Relaxed structures: Fm-3m TiN(100) on Pm-3m SrHg(100)

9 cells of TiN(100) on 5 of SrHg(100), with [01-1] along [012]; the film is strained by −1.7% and −1.7% in the plane and +0.8% along its normal. The learned potential PET-MAD placed the film on the substrate, for up to three pairs of terminations. DFT then relaxed up to 6 Å on each side of the interface, with the rest of the substrate held and the rest of the film rigid, and the same atoms of each slab alone.

The interface (15 Hg, 54 N, 15 Sr and 54 Ti atoms), relaxed in r2SCAN+rVV10:
138
Lattice="3.9486 7.8972 0 -7.8972 3.9486 0 0 0 38.4" pbc="T T F"
Hg -1.974 1.969 7.637
Hg -5.923 5.918 7.637
Hg -1.974 5.918 7.637
Hg 1.974 5.918 7.637
Hg -1.974 9.866 7.637
Sr -3.949 3.946 9.511
Sr -0.001 3.946 9.511
Sr -3.949 7.895 9.511
Sr 0 7.895 9.511
Sr 3.948 7.895 9.511
Hg -1.973 1.978 11.457
Hg -5.922 5.926 11.457
Hg -1.973 5.926 11.457
Hg 1.975 5.926 11.457
Hg -1.973 9.875 11.457
Sr -3.948 3.952 13.433
Sr -0.005 0.01 13.464
Sr 0.009 3.949 13.464
Sr -3.942 7.907 13.463
Sr -0.004 7.893 13.465
Hg 1.981 5.926 15.436
Hg -2.013 2.003 15.456
Hg -5.878 5.91 15.464
Hg -1.998 5.882 15.464
Hg -1.957 9.914 15.456
Sr -0.098 0.109 17.331
Sr 0.103 3.871 17.332
Sr -0.086 7.799 17.326
Sr -3.848 7.999 17.336
Sr -3.964 3.932 17.355
N -0.609 0.678 19.953
N -3.277 2.028 19.983
N -5.876 3.357 19.975
N 0.682 3.358 19.953
N -1.942 4.627 19.986
N -4.546 5.962 19.979
N 2.013 5.968 20.048
N -0.597 7.295 19.953
N -3.278 8.586 19.954
Ti -1.317 2.655 20.201
Ti -6.507 5.33 20.192
Ti -2.574 6.586 20.198
Ti -1.3 9.294 20.195
Ti -3.908 3.995 20.331
Ti 0.048 5.336 20.258
Ti 1.381 7.934 20.256
Ti -5.257 7.952 20.261
Ti -3.919 10.544 20.259
N -1.288 2.674 22.204
N -6.534 5.311 22.2
N 0.04 5.315 22.225
N -2.593 6.616 22.203
N -5.234 7.944 22.227
N 1.36 7.94 22.224
N -1.281 9.267 22.201
N -3.913 10.566 22.226
Ti -0.599 0.718 22.256
Ti -3.257 2.003 22.277
Ti -5.899 3.338 22.276
Ti 0.676 3.316 22.257
N -3.911 3.993 22.262
Ti -1.922 4.649 22.278
Ti -4.568 5.981 22.277
Ti 2.011 5.969 22.29
Ti -0.637 7.303 22.256
Ti -3.236 8.579 22.257
Ti -1.274 2.671 24.317
Ti -3.911 3.992 24.331
Ti -6.548 5.313 24.315
Ti 0.035 5.308 24.323
Ti -2.59 6.629 24.316
Ti -5.226 7.938 24.323
Ti 1.353 7.944 24.323
Ti -1.283 9.253 24.316
Ti -3.908 10.575 24.323
N -0.621 0.698 24.37
N -3.254 2.019 24.379
N -5.884 3.335 24.378
N 0.697 3.338 24.371
N -1.938 4.649 24.379
N -4.568 5.966 24.378
N 2.012 5.967 24.388
N -0.617 7.282 24.371
N -3.256 8.6 24.371
Ti -0.62 0.703 26.485
Ti -3.253 2.019 26.485
N -1.277 2.675 26.451
Ti -5.885 3.335 26.485
Ti 0.696 3.335 26.485
N -3.91 3.991 26.451
Ti -1.936 4.651 26.485
N -6.542 5.308 26.451
N 0.039 5.308 26.451
Ti -4.569 5.968 26.485
Ti 2.012 5.968 26.485
N -2.594 6.624 26.451
Ti -0.62 7.284 26.485
N -5.226 7.94 26.451
N 1.355 7.94 26.451
Ti -3.253 8.6 26.485
N -1.277 9.256 26.451
N -3.91 10.572 26.451
N -0.621 0.7 28.594
N -3.253 2.016 28.594
Ti -1.281 2.675 28.572
N -5.886 3.332 28.594
N 0.696 3.332 28.594
Ti -3.913 3.991 28.572
N -1.937 4.649 28.594
Ti -6.545 5.307 28.572
Ti 0.036 5.307 28.572
N -4.569 5.965 28.594
N 2.012 5.965 28.594
Ti -2.597 6.623 28.572
N -0.621 7.281 28.594
Ti -5.229 7.94 28.572
Ti 1.352 7.94 28.572
N -3.253 8.597 28.594
Ti -1.281 9.256 28.572
Ti -3.913 10.572 28.572
Ti -0.621 0.701 30.591
Ti -3.253 2.017 30.591
Ti -5.886 3.333 30.591
Ti 0.695 3.333 30.591
Ti -1.937 4.649 30.591
Ti -4.57 5.965 30.591
Ti 2.011 5.965 30.591
Ti -0.621 7.282 30.591
Ti -3.253 8.598 30.591
N -1.279 2.676 30.793
N -3.911 3.992 30.793
N -6.544 5.309 30.793
N 0.037 5.309 30.793
N -2.595 6.625 30.793
N -5.228 7.941 30.793
N 1.353 7.941 30.793
N -1.279 9.257 30.793
N -3.911 10.573 30.793

The strained slab of Fm-3m TiN(100) alone (54 N and 54 Ti atoms), relaxed in r2SCAN+rVV10:
108
Lattice="3.9486 7.8972 0 -7.8972 3.9486 0 0 0 24" pbc="T T F"
N -0.62 0.703 6.641
N -3.253 2.019 6.641
N -5.885 3.335 6.641
N 0.696 3.335 6.641
N -1.937 4.651 6.641
N -4.569 5.967 6.641
N 2.012 5.967 6.641
N -0.62 7.284 6.641
N -3.253 8.6 6.641
Ti -1.278 2.677 6.829
Ti -3.911 3.993 6.829
Ti -6.543 5.309 6.829
Ti 0.038 5.309 6.829
Ti -2.595 6.626 6.829
Ti -5.227 7.942 6.829
Ti 1.354 7.942 6.829
Ti -1.278 9.258 6.829
Ti -3.911 10.574 6.829
N -1.278 2.677 8.808
N -3.911 3.993 8.808
N -6.543 5.309 8.808
N 0.038 5.309 8.808
N -2.595 6.626 8.808
N -5.227 7.942 8.808
N 1.354 7.942 8.808
N -1.278 9.258 8.808
N -3.911 10.574 8.808
Ti -0.62 0.703 8.874
Ti -3.253 2.019 8.874
Ti -5.885 3.335 8.874
Ti 0.696 3.335 8.874
Ti -1.936 4.651 8.874
Ti -4.569 5.968 8.874
Ti 2.012 5.968 8.874
Ti -0.62 7.284 8.874
Ti -3.253 8.6 8.874
Ti -1.278 2.677 10.918
Ti -3.911 3.993 10.918
Ti -6.543 5.309 10.918
Ti 0.038 5.309 10.918
Ti -2.594 6.626 10.918
Ti -5.227 7.942 10.918
Ti 1.354 7.942 10.918
Ti -1.278 9.258 10.918
Ti -3.911 10.574 10.918
N -0.62 0.703 10.977
N -3.253 2.019 10.977
N -5.885 3.335 10.977
N 0.696 3.335 10.977
N -1.937 4.651 10.977
N -4.569 5.968 10.977
N 2.012 5.968 10.977
N -0.62 7.284 10.977
N -3.253 8.6 10.977
N -1.277 2.676 13.05
N -3.91 3.992 13.05
N -6.542 5.308 13.05
N 0.039 5.308 13.05
N -2.594 6.624 13.05
N -5.226 7.94 13.05
N 1.355 7.941 13.05
N -1.277 9.257 13.05
N -3.91 10.573 13.05
Ti -0.62 0.703 13.083
Ti -3.253 2.019 13.083
Ti -5.885 3.336 13.083
Ti 0.696 3.336 13.083
Ti -1.937 4.652 13.083
Ti -4.569 5.968 13.083
Ti 2.012 5.968 13.083
Ti -0.62 7.284 13.083
Ti -3.253 8.601 13.083
N -0.621 0.7 15.192
N -3.253 2.017 15.192
Ti -1.281 2.675 15.17
N -5.886 3.333 15.192
N 0.695 3.333 15.192
Ti -3.913 3.991 15.17
N -1.937 4.649 15.192
Ti -6.546 5.308 15.17
Ti 0.035 5.308 15.17
N -4.569 5.965 15.192
N 2.012 5.965 15.192
Ti -2.597 6.624 15.17
N -0.621 7.281 15.192
Ti -5.229 7.94 15.17
Ti 1.352 7.94 15.17
N -3.253 8.598 15.192
Ti -1.281 9.256 15.17
Ti -3.913 10.573 15.17
Ti -0.621 0.701 17.19
Ti -3.254 2.017 17.19
Ti -5.886 3.333 17.19
Ti 0.695 3.333 17.19
Ti -1.938 4.65 17.19
Ti -4.57 5.966 17.19
Ti 2.011 5.966 17.19
Ti -0.621 7.282 17.19
Ti -3.254 8.598 17.19
N -1.279 2.677 17.392
N -3.911 3.993 17.392
N -6.544 5.309 17.392
N 0.037 5.309 17.392
N -2.595 6.625 17.392
N -5.228 7.941 17.392
N 1.353 7.941 17.392
N -1.279 9.258 17.392
N -3.912 10.574 17.392

The interface (15 Hg, 54 N, 15 Sr and 54 Ti atoms), relaxed in r2SCAN+rVV10:
138
Lattice="3.9486 7.8972 0 -7.8972 3.9486 0 0 0 36" pbc="T T F"
Sr -3.948 3.946 6.504
Sr 0.001 3.946 6.504
Sr -3.948 7.894 6.504
Sr 0.001 7.894 6.504
Sr -3.948 11.843 6.504
Hg -1.974 1.975 8.363
Hg -5.922 5.923 8.363
Hg -1.974 5.923 8.363
Hg 1.975 5.923 8.363
Hg -1.974 9.872 8.363
Sr -7.896 3.947 10.39
Sr -3.948 3.947 10.39
Sr 0.001 3.947 10.39
Sr -3.948 7.896 10.39
Sr 0.001 7.896 10.39
Hg 1.975 5.923 12.343
Hg -1.955 1.928 12.381
Hg -1.926 5.939 12.387
Hg -5.941 5.968 12.387
Hg -2.018 9.851 12.382
Sr -3.951 3.941 14.166
Sr -0.086 0.043 14.487
Sr 0.085 3.911 14.486
Sr -0.036 7.809 14.495
Sr -3.904 7.981 14.476
Hg -2.142 2.104 16.12
Hg -5.751 5.804 16.107
Hg -2.106 5.75 16.112
Hg -1.857 10.036 16.115
Hg 1.985 5.915 16.29
N -0.608 0.664 18.788
N -3.252 1.981 18.791
N -5.887 3.3 18.792
N 0.685 3.303 18.789
N -1.932 4.617 18.792
N -4.569 5.936 18.793
N 2.013 5.933 18.787
N -0.617 7.26 18.788
Ti 1.36 7.924 18.85
N -3.255 8.553 18.789
Ti -1.258 2.655 18.859
Ti -3.91 3.959 18.863
Ti -6.56 5.261 18.86
Ti 0.019 5.279 18.851
Ti -2.606 6.61 18.86
Ti -5.231 7.888 18.852
Ti -1.264 9.205 18.859
Ti -3.893 10.534 18.851
N -1.282 2.645 20.887
N -3.91 3.958 20.875
N -6.539 5.272 20.888
N 0.042 5.277 20.874
Ti 2.013 5.933 20.94
N -2.597 6.587 20.888
N -5.229 7.91 20.875
N 1.358 7.904 20.874
N -1.275 9.227 20.887
N -3.913 10.537 20.874
Ti -0.615 0.67 20.958
Ti -3.247 1.977 20.952
Ti -5.891 3.295 20.952
Ti 0.691 3.297 20.958
Ti -1.929 4.621 20.952
Ti -4.573 5.939 20.953
Ti -0.622 7.254 20.958
Ti -3.249 8.56 20.958
Ti -1.273 2.639 23.026
Ti -3.91 3.958 23.014
Ti -6.548 5.277 23.026
Ti 0.032 5.274 23.02
Ti -2.591 6.595 23.026
Ti -5.226 7.9 23.02
Ti 1.354 7.912 23.02
Ti -1.28 9.218 23.026
Ti -3.904 10.54 23.02
N -0.622 0.664 23.068
N -3.252 1.986 23.065
N -5.882 3.3 23.066
N 0.698 3.303 23.068
N -1.939 4.616 23.066
N -4.568 5.93 23.066
N 2.013 5.932 23.059
N -0.616 7.247 23.068
N -3.255 8.567 23.068
N -1.278 2.641 25.141
N -3.91 3.957 25.141
N -6.542 5.273 25.141
N 0.039 5.273 25.141
N -2.594 6.589 25.141
N -5.226 7.906 25.141
N 1.355 7.906 25.141
N -1.278 9.222 25.141
N -3.91 10.538 25.141
Ti -0.62 0.668 25.174
Ti -3.253 1.985 25.174
Ti -5.885 3.301 25.174
Ti 0.696 3.301 25.174
Ti -1.937 4.617 25.174
Ti -4.569 5.933 25.174
Ti 2.012 5.933 25.174
Ti -0.62 7.249 25.174
Ti -3.253 8.566 25.174
N -0.621 0.665 27.284
N -3.253 1.982 27.284
Ti -1.281 2.641 27.261
N -5.886 3.298 27.284
N 0.695 3.298 27.284
Ti -3.913 3.957 27.261
N -1.937 4.614 27.284
Ti -6.546 5.273 27.261
Ti 0.035 5.273 27.261
N -4.569 5.93 27.284
N 2.011 5.93 27.284
Ti -2.597 6.589 27.261
N -0.621 7.247 27.284
Ti -5.229 7.905 27.261
Ti 1.352 7.905 27.261
N -3.253 8.563 27.284
Ti -1.281 9.222 27.261
Ti -3.913 10.538 27.261
Ti -0.621 0.666 29.281
Ti -3.254 1.982 29.281
Ti -5.886 3.299 29.281
Ti 0.695 3.299 29.281
Ti -1.937 4.615 29.281
Ti -4.57 5.931 29.281
Ti 2.011 5.931 29.281
Ti -0.621 7.247 29.281
Ti -3.254 8.563 29.281
N -1.279 2.642 29.483
N -3.912 3.958 29.483
N -6.544 5.274 29.483
N 0.037 5.274 29.483
N -2.595 6.59 29.483
N -5.228 7.907 29.483
N 1.353 7.907 29.483
N -1.279 9.223 29.483
N -3.912 10.539 29.483
